Relaxed structures: amorphous Si53Ti22Al14Zn11 oxide

A learned potential made each cell by melting and quenching, and DFT then relaxed it at 0 K.

A cell of the glass, with its volume free (Al4O64Si19Ti8Zn4), relaxed in r2SCAN+rVV10:
99
Lattice="10.7974 0 0 0 10.7974 0 0 0 10.7974" pbc="T T T"
O 10.331 2.874 0.249
O 10.79 7.794 0.296
O 8.274 7.041 0.606
Si 8.822 2.959 0.702
O 3.736 0.048 0.772
Si 9.309 8.26 0.765
Al 5.447 10.621 0.833
Al 1.002 2.243 0.853
O 4.096 3.674 0.979
Si 2.274 10.248 1.005
O 8.454 4.389 1.386
O 5.97 9.077 1.43
O 1.152 0.585 1.499
O 2.406 6.016 1.506
Ti 4.091 5.788 1.597
O 6.207 5.869 1.633
O 6.03 1.131 1.767
O 8.579 1.867 1.868
O 1.83 3.041 2.146
O 9.347 8.77 2.302
O 2.024 9.32 2.326
Si 3.376 3.293 2.388
O 4.188 7.501 2.54
Si 7.166 1.764 2.643
Ti 7.408 4.997 2.718
Zn 2.149 7.443 2.848
Si 5.345 8.606 2.843
O 6.658 3.297 3.101
O 3.945 4.633 3.213
Ti 1.026 0.001 3.434
O 4.089 2.278 3.457
O 0.054 7.038 3.591
O 4.799 9.966 3.593
O 6.417 7.866 3.809
Si 9.872 8.375 3.796
O 7.685 0.924 3.94
O 10.474 1.169 3.853
O 8.596 5.559 3.993
O 0.206 9.451 4.258
O 2.428 0.512 4.389
Ti 5.118 3.71 4.531
Ti 4.231 0.598 4.552
Si 9.1 1.482 4.594
O 8.942 3.088 4.637
O 6.167 5.376 4.617
O 2.238 6.338 4.649
O 8.781 8.262 4.938
Si 0.66 6.351 4.977
Si 9.197 4.583 5.147
Si 6.055 6.971 5.111
O 10.78 4.912 5.212
O 5.588 2.069 5.321
O 4.514 7.202 5.575
O 4.085 4.274 5.913
O 8.866 0.992 6.109
Ti 3.358 5.873 6.184
O 0.317 7.382 6.156
O 4.253 10.77 6.235
Zn 6.932 1.626 6.476
O 6.802 7.586 6.455
O 8.555 4.706 6.638
Al 8.482 8.376 6.679
O 2.016 9.332 6.652
O 10.004 9.58 6.85
Si 0.573 8.717 7.021
O 1.809 5.455 7.098
Si 3.234 10.184 7.377
Al 9.248 0.251 7.666
O 1.218 2.945 7.819
Zn 5.316 7.972 7.758
O 8.977 7.156 7.877
O 2.468 0.649 8.043
O 4.125 6.349 7.974
O 7.917 9.699 8.021
O 7.669 1.401 8.186
Si 1.291 4.488 8.276
Ti 8.928 5.486 8.264
O 4.134 9.303 8.349
O 10.608 0.846 8.6
Si 1.264 1.533 8.643
O 0.511 8.333 8.573
O 10.642 4.989 8.806
O 5.278 2.177 9.256
O 2.617 4.598 9.346
O 7.439 5.36 9.433
Si 3.427 6.06 9.407
Si 6.742 1.654 9.497
O 6.52 8.09 9.572
Si 7.429 9.437 9.561
O 2.323 7.11 9.871
Si 1.14 8.172 10.009
O 6.545 0.005 10.098
O 1.885 1.98 10.126
Zn 3.721 2.822 10.076
O 7.686 2.582 10.408
O 1.761 9.593 10.438
O 4.643 6.071 10.496
Ti 6.737 6.461 10.635
O 8.715 9.415 10.554

A cell of the glass, with its volume free (Al6O67Si19Ti8Zn4), relaxed in r2SCAN+rVV10:
104
Lattice="11.106 0 0 0 11.106 0 0 0 11.106" pbc="T T T"
O 7.146 4.039 0.034
Zn 8.919 0.798 0.102
Si 4.246 7.187 0.127
Ti 3.915 10.397 0.231
O 5.898 9.775 0.303
O 0.745 6.317 0.431
O 7.928 7.936 0.711
O 2.422 0.437 0.767
Si 2.321 2.037 1.017
O 9.507 5.239 1.028
O 10.479 8.803 1.022
O 9.149 2.311 1.136
Ti 8.367 3.837 1.34
O 8.309 10.454 1.322
Si 8.914 8.922 1.492
O 4.952 7.023 1.601
Ti 0.756 7.826 1.666
O 3.672 2.617 1.776
Ti 6.366 10.73 1.865
O 2.167 8.929 1.967
O 6.518 1.438 2.075
O 1.067 2.246 2.078
O 4.385 10.595 2.105
O 7.272 3.822 2.954
O 8.923 8.532 3.038
Ti 2.617 10.279 3.042
O 2.868 6.436 3.065
Si 4.42 6.817 3.132
O 0.83 10.937 3.202
O 0.36 7.265 3.281
Si 1.12 1.373 3.447
Si 6.603 2.375 3.4
Si 3.657 2.6 3.383
O 6.66 9.989 3.437
O 2.813 1.209 3.741
O 4.776 8.204 3.941
O 5.121 2.655 3.998
O 2.732 3.769 4.024
O 5.197 5.748 4.142
Zn 7.098 5.34 4.243
Al 1.532 6.339 4.188
O 9.023 6.194 4.35
Si 8.844 7.812 4.446
Si 6.069 8.988 4.548
O 7.388 1.703 4.614
O 0.661 2.252 4.709
O 9.427 3.258 4.706
O 2.588 9.64 4.723
O 0.545 4.934 4.78
O 7.26 7.942 4.922
O 9.614 0.458 4.958
Si 1.474 3.614 5.066
Si 8.836 1.848 5.347
O 9.89 8.597 5.409
Ti 9.635 4.781 5.619
O 2.428 6.61 5.696
O 5.594 9.855 5.785
Zn 4.419 6.177 5.94
O 7.616 4.813 6.057
Ti 10.045 10.254 6.138
Si 2.17 10.072 6.255
O 0.71 10.743 6.335
O 2.155 3.545 6.489
O 3.412 10.959 6.802
O 8.791 2.067 6.916
Si 4.907 10.382 7.143
O 8.407 10.429 7.104
O 10.253 4.406 7.203
O 6.012 6.637 7.171
Si 2.097 7.169 7.232
O 2.125 8.768 7.181
Si 7.464 5.839 7.327
O 8.816 6.715 7.253
O 5.718 0.55 7.723
O 0.671 6.75 7.803
O 3.54 6.719 7.883
Zn 7.623 1.139 8.028
Si 2.152 3.095 8.055
O 4.873 9.187 8.196
Al 10.166 7.296 8.26
O 10.117 9.079 8.26
O 3.506 2.338 8.353
O 0.731 2.441 8.429
Al 5.028 7.506 8.396
Si 8.695 9.803 8.603
Al 10.438 3.446 8.68
O 7.279 5.023 8.709
O 2.282 4.58 8.786
Al 4.913 1.59 8.926
O 6.394 2.515 9.139
O 7.567 8.786 9.112
O 8.92 3.052 9.444
O 8.688 0.066 9.508
Si 7.435 3.671 9.582
O 9.757 6.775 9.87
O 11.069 4.524 10.045
O 5.522 7.255 10.129
O 4.487 0.526 10.237
Ti 1.914 4.835 10.475
Al 6.814 8.462 10.624
O 2.122 3.105 10.949
Si 10.402 5.767 10.897
O 3.508 8.599 10.908
O 3.341 5.899 10.957

A cell of the glass, with its volume free (Al4O64Si19Ti8Zn4), relaxed in r2SCAN+rVV10:
99
Lattice="10.6129 0 0 0 10.6129 0 0 0 10.6129" pbc="T T T"
Ti 10.499 2.214 0.022
O 6.752 4.199 0.342
O 0.993 6.18 0.372
O 6.976 1.526 0.558
O 10.147 0.258 0.671
O 9.311 3.181 0.939
Zn 3.759 9.787 0.906
O 1.707 2.228 0.953
Si 6.656 5.611 1.024
O 9.03 7.752 0.998
O 5.223 6.03 1.641
Si 1.39 5.966 1.915
Si 7.169 1.409 2.138
O 2.818 5.216 2.053
O 7.781 5.808 2.226
Si 9.891 0.043 2.258
O 2.788 0.28 2.331
Si 1.802 1.572 2.439
Zn 8.949 4.266 2.455
O 8.459 0.647 2.65
O 0.367 4.805 2.593
O 5.935 0.527 2.696
O 1.445 7.33 2.728
Si 4.24 5.44 2.76
Ti 8.481 7.63 2.776
O 0.365 1.028 2.923
O 7.209 2.9 2.88
O 9.916 9.173 2.903
O 4.457 9.148 2.98
O 4.785 3.968 3.172
O 7.044 8.683 3.268
O 1.998 2.813 3.494
Si 5.873 9.739 3.533
Si 6.079 3.44 3.947
Si 0.878 3.911 3.909
Al 0.415 8.088 3.906
Al 3.082 9.897 3.868
O 4.237 6.404 4.036
O 9.576 6.996 3.971
O 10.037 3.246 4.346
O 1.415 9.573 4.414
O 6.767 4.621 4.821
O 3.487 0.671 4.868
O 5.72 2.215 4.888
O 1.388 4.925 5.014
O 5.818 10.244 5.176
O 3.344 8.591 5.274
O 9.345 0.833 5.38
Si 4.208 7.223 5.421
Si 4.864 1.02 5.55
O 1.11 7.481 5.627
Si 9.626 2.38 5.709
O 5.689 7.607 5.947
O 8.25 9.043 5.928
Si 1.686 9.045 6.023
O 8.275 3.063 6.271
Si 7.265 4.335 6.347
Si 9.356 10.173 6.42
O 3.472 6.26 6.51
O 0.196 9.548 6.541
Ti 1.613 5.934 6.558
O 0.264 2.469 6.763
Ti 6.684 8.874 6.796
O 8.039 5.629 6.934
O 4.647 1.59 7.061
O 5.932 3.975 7.225
O 2.264 4.249 7.409
O 2.514 9.562 7.357
O 10.494 4.901 7.472
Si 0.846 3.579 7.796
O 8.852 10.6 7.848
O 6.022 10.192 7.927
Si 5.306 2.704 8.054
Si 9.042 5.299 8.194
O 1.502 6.869 8.233
Zn 3.848 5.229 8.302
O 6.882 7.898 8.467
O 6.475 2.003 8.929
O 4.199 3.401 9.026
O 8.447 4.084 8.976
Ti 2.35 10.237 9.045
O 9.399 6.569 9.111
O 0.856 0.545 9.174
O 4.484 6.716 9.234
O 0.962 3.197 9.351
Al 9.649 10.597 9.428
O 10.162 8.839 9.472
Ti 6.322 0.107 9.611
O 9.137 1.741 9.573
Si 5.69 7.635 9.613
Ti 0.896 7.523 9.735
O 3.72 0.59 9.909
Ti 8.513 8.002 9.947
O 7.867 9.859 10.047
Zn 2.908 2.436 10.057
Al 7.747 2.918 10.125
O 2.195 8.815 10.25
O 5.306 9.096 10.332
O 6.828 6.906 10.611

A cell of the glass, with its volume free (Al6O65Si19Ti7Zn4), relaxed in r2SCAN+rVV10:
101
Lattice="11.2947 0 0 0 11.2947 0 0 0 11.2947" pbc="T T T"
O 8.766 9.49 0.005
Ti 10.907 5.573 0.104
O 1.083 4.225 0.226
O 4.175 0.697 0.315
Si 5.771 1.046 0.484
O 9.712 4.527 0.734
Si 8.919 8.052 0.789
O 5.985 2.529 1.047
Al 5.828 7.192 0.984
O 10.327 0.62 1.069
O 7.575 7.276 1.077
O 3.436 3.779 1.223
Si 1.895 3.549 1.481
O 0.308 6.535 1.499
O 6.308 11.188 1.462
O 1.513 1.952 1.612
Al 5.056 3.84 1.701
O 5.708 5.528 1.659
O 5.32 8.608 1.823
O 9.798 8.211 2.149
Zn 9.094 3.39 2.16
Ti 0.12 1.108 2.408
Si 5.966 9.92 2.422
Si 11.145 7.493 2.726
O 1.377 4.291 2.849
O 10.658 2.67 3.124
O 7.46 9.674 3.054
O 8.223 1.727 3.153
Al 6.578 5.296 3.189
O 0.932 8.608 3.17
O 5.54 3.788 3.448
O 7.975 4.308 3.393
O 4.964 10.393 3.617
O 0.081 11.022 3.592
Si 0.544 3.455 3.974
Zn 8.215 11.263 3.984
Ti 6.976 2.672 4.092
O 10.764 6.71 4.113
O 6.451 6.739 4.164
Si 0.798 9.748 4.336
O 1.423 2.249 4.513
Zn 7.583 8.542 4.544
O 4.114 1.443 4.568
Si 5.063 0.188 4.791
O 6.568 0.773 4.854
O 2.199 10.157 4.965
O 11.25 4.409 5.128
O 1.908 6.207 5.159
Si 0.296 5.995 5.312
Al 2.921 2.373 5.389
O 8.689 9.913 5.405
O 11.159 9.166 5.553
Si 5.934 6.781 5.723
O 7.161 3.174 5.802
O 3.244 3.994 5.858
O 4.411 6.361 5.971
O 6.262 8.356 6.049
Si 3.021 5.534 6.165
O 4.576 10.626 6.194
Si 9.924 9.744 6.446
Al 2.774 10.813 6.426
O 7.033 5.855 6.455
O 2.585 1.249 6.707
O 11.232 6.417 6.847
O 10.41 11.175 7.024
Al 5.599 9.508 7.221
O 8.822 1.886 7.327
Si 7.423 2.672 7.308
O 2.365 5.772 7.671
O 9.553 8.827 7.75
O 6.164 1.844 7.877
O 1.934 10.429 7.905
Si 10.008 1.075 8.034
Si 7.309 5.508 8.013
O 6.61 10.596 8.096
Si 0.93 6.428 8.151
O 0.062 1.943 8.282
O 7.575 3.96 8.268
O 4.791 8.411 8.301
Ti 1.84 1.508 8.42
O 8.667 6.276 8.484
Si 5.959 0.56 8.838
O 2.673 2.979 8.79
O 5.981 6.013 8.77
O 1.186 7.892 8.765
O 4.337 0.307 9.029
Ti 8.886 7.892 9.179
Si 5.628 7.51 9.342
O 0.357 5.538 9.407
O 7.163 8.197 9.431
Ti 1.567 9.532 9.424
O 9.458 0.518 9.464
Zn 1.701 4.17 9.72
O 1.96 0.637 10.079
O 6.515 0.861 10.336
Si 3.429 0.007 10.375
O 0.033 9.924 10.375
O 3.064 9.711 10.463
O 5.01 7.286 10.774
O 9.751 7.214 10.873
Ti 9.929 10.865 10.916

A cell of the glass, with its volume free (Al4O64Si19Ti8Zn4), relaxed in r2SCAN+rVV10:
99
Lattice="11.0036 0 0 0 11.0036 0 0 0 11.0036" pbc="T T T"
O 5.948 3.88 0.237
Zn 5.787 5.787 0.175
Zn 4.334 2.764 0.308
Ti 6.592 0.53 0.402
O 7.677 1.935 0.423
O 8.497 4.476 0.655
Ti 10.695 4.556 0.84
O 7.486 10.026 0.911
O 1.19 5.572 1.007
O 7.246 6.629 0.984
O 2.269 9.834 0.978
O 10.183 9.965 1.114
O 5.105 1.191 1.22
O 0.245 2.932 1.42
Zn 7.093 8.342 1.833
O 2.72 1.973 1.881
Si 8.292 5.711 1.941
O 2.907 7.324 1.952
O 9.901 5.404 2.245
Si 1.574 6.45 2.293
Ti 3.161 9.031 2.338
Si 1.208 2.125 2.44
O 5.238 8.836 2.447
Si 10.247 10.718 2.527
O 0.575 0.644 2.657
Al 4.134 1.397 2.686
O 8.667 7.431 2.726
O 0.405 7.462 2.76
O 9.014 0.73 2.97
O 7.393 4.95 3.04
O 4.111 10.802 3.383
O 2.01 5.489 3.505
Si 10.04 7.9 3.493
O 10.085 9.509 3.606
O 4.822 2.595 3.691
Si 5.38 9.845 3.734
O 6.737 10.69 3.713
O 1.386 2.916 3.877
O 2.303 9.103 3.926
Si 7.944 0.683 4.181
O 7.328 2.173 4.449
Si 1.782 4.331 4.579
Al 7.322 5.317 4.693
Si 5.853 2.708 4.887
O 6.886 6.964 4.902
O 10.007 7.402 5.068
O 5.137 9.002 5.084
O 0.497 10.925 5.229
O 5.947 4.309 5.419
O 0.389 4.739 5.397
Ti 2.098 10.158 5.416
O 3.075 4.349 5.53
O 8.82 4.861 5.533
O 8.564 0.097 5.559
O 3.088 0.647 5.742
O 10.108 2.378 5.855
Si 10.082 3.944 5.946
Si 5.963 7.824 5.877
Ti 10.191 0.582 6.204
O 5.396 1.881 6.19
Al 4.46 5.049 6.285
Ti 10.038 6.546 6.629
O 4.92 6.74 6.553
Si 4.132 1.136 6.871
O 6.871 8.618 6.965
O 1.951 9.255 6.964
O 10.152 4.485 7.525
O 0.294 7.318 7.617
O 4.689 10.787 7.562
O 8.601 6.748 7.685
O 10.701 0.131 7.851
O 3.441 2.171 7.891
O 4.183 4.729 8.03
Si 1.567 8.194 8.137
O 1.601 4.083 8.19
O 2.82 7.221 8.314
Si 3.102 3.59 8.62
Zn 8.079 5.162 8.633
Ti 7.251 7.969 8.626
Si 0.112 3.932 8.787
Ti 4.449 6.683 8.871
Si 4.845 10.171 9.042
O 10.756 2.403 9.079
O 6.467 6.339 9.077
O 5.316 8.599 9.071
Si 10.681 0.814 9.343
O 7.795 3.506 9.293
O 1.244 8.908 9.568
O 5.976 0.075 9.777
O 8.406 8.673 9.762
O 3.431 10.359 9.78
O 9.317 0.331 9.994
O 10.621 4.851 9.987
O 1.019 0.411 10.181
O 3.098 3.433 10.187
Si 1.959 10.119 10.408
O 4.138 6.352 10.509
Si 7.486 3.449 10.867
Al 8.982 9.897 10.88

A cell of the glass, with its volume free (Al6O65Si18Ti8Zn4), relaxed in r2SCAN+rVV10:
101
Lattice="10.9767 0 0 0 10.9767 0 0 0 10.9767" pbc="T T T"
O 9.952 4.176 0.001
Si 3.802 2.19 0.116
O 7.74 8.283 0.114
O 5.224 5.863 0.225
Si 6.916 1.729 0.266
Ti 6.016 7.641 0.265
O 5.376 2.145 0.432
Ti 0.85 10.376 0.383
O 2.124 8.996 0.637
O 10.361 9.515 0.596
Ti 9.32 7.931 0.823
O 4.705 8.731 0.781
O 0.841 3.168 1.305
O 7.34 4.337 1.444
O 1.113 6.034 1.417
O 9.447 6.22 1.501
O 3.123 1.888 1.558
O 0.878 0.61 1.695
O 7.685 1.77 1.716
Ti 10.605 4.819 1.706
Si 3.376 8.814 1.739
Al 5.927 5.382 1.758
O 6.476 7.011 2.035
Si 1.629 2.003 2.136
Si 7.88 3.154 2.519
O 4.641 4.731 2.65
O 3.009 7.483 2.564
O 8.993 8.594 2.634
O 3.544 10.113 2.678
O 9.414 3.557 2.803
Ti 1.541 6.414 3.193
O 5.166 1.097 3.366
O 0.501 4.835 3.436
Zn 7.12 8.269 3.382
O 1.567 2.304 3.722
O 0.26 7.56 3.745
O 6.856 3.168 3.785
Si 4.674 10.556 3.79
O 5.842 9.491 3.921
Si 9.845 8.385 4.039
Si 4.303 4.882 4.191
Si 5.616 2.269 4.368
Ti 10.709 3.268 4.464
O 2.834 5.624 4.524
O 10.025 1.673 4.67
O 4.345 3.304 4.72
O 8.671 7.52 4.847
O 10.217 9.729 4.786
O 5.188 5.946 5.037
O 3.887 10.859 5.219
Zn 2.578 2.273 5.374
O 9.532 4.369 5.376
Al 9.858 0.212 5.631
Al 3.761 6.818 5.647
O 3.247 8.439 5.568
O 5.981 1.608 5.764
O 0.884 3.285 6.068
O 8.196 0.136 6.176
Al 8.402 6.882 6.439
Si 3.653 9.748 6.412
Si 7.236 1.293 6.71
O 8.038 2.672 6.848
Si 8.832 4.023 6.78
O 7.762 5.251 6.971
O 10.874 0.458 7.084
O 6.87 7.492 7.088
O 3.091 1.965 7.155
O 3.487 6.413 7.281
O 5.04 9.42 7.254
O 9.721 6.919 7.535
O 2.644 10.322 7.538
Si 0.604 3.671 7.617
O 10.001 3.962 7.904
O 1.407 4.993 8.028
Si 6.176 8.623 8.031
O 6.646 0.95 8.178
O 1.227 7.59 8.233
Si 2.249 6.338 8.251
Ti 2.381 0.99 8.373
Ti 6.544 5.865 8.432
O 10.197 9.254 8.416
Si 10.462 10.823 8.506
Si 10.606 7.719 8.586
O 1.009 2.529 8.727
O 5.197 4.809 8.707
O 7.331 9.513 8.677
O 9.113 0.484 9.132
Si 7.551 0.052 9.171
O 5.711 7.565 9.228
O 0.718 0.09 9.596
O 7.664 5.635 9.782
O 2.817 6.281 9.8
O 3.297 1.094 9.989
Al 4.116 5.083 10.077
O 7.637 2.759 10.243
O 10.542 7.315 10.188
Zn 0.41 3.027 10.424
O 3.354 3.653 10.603
O 7.01 0.214 10.682
Al 8.234 4.296 10.725
Zn 1.44 7.184 10.903
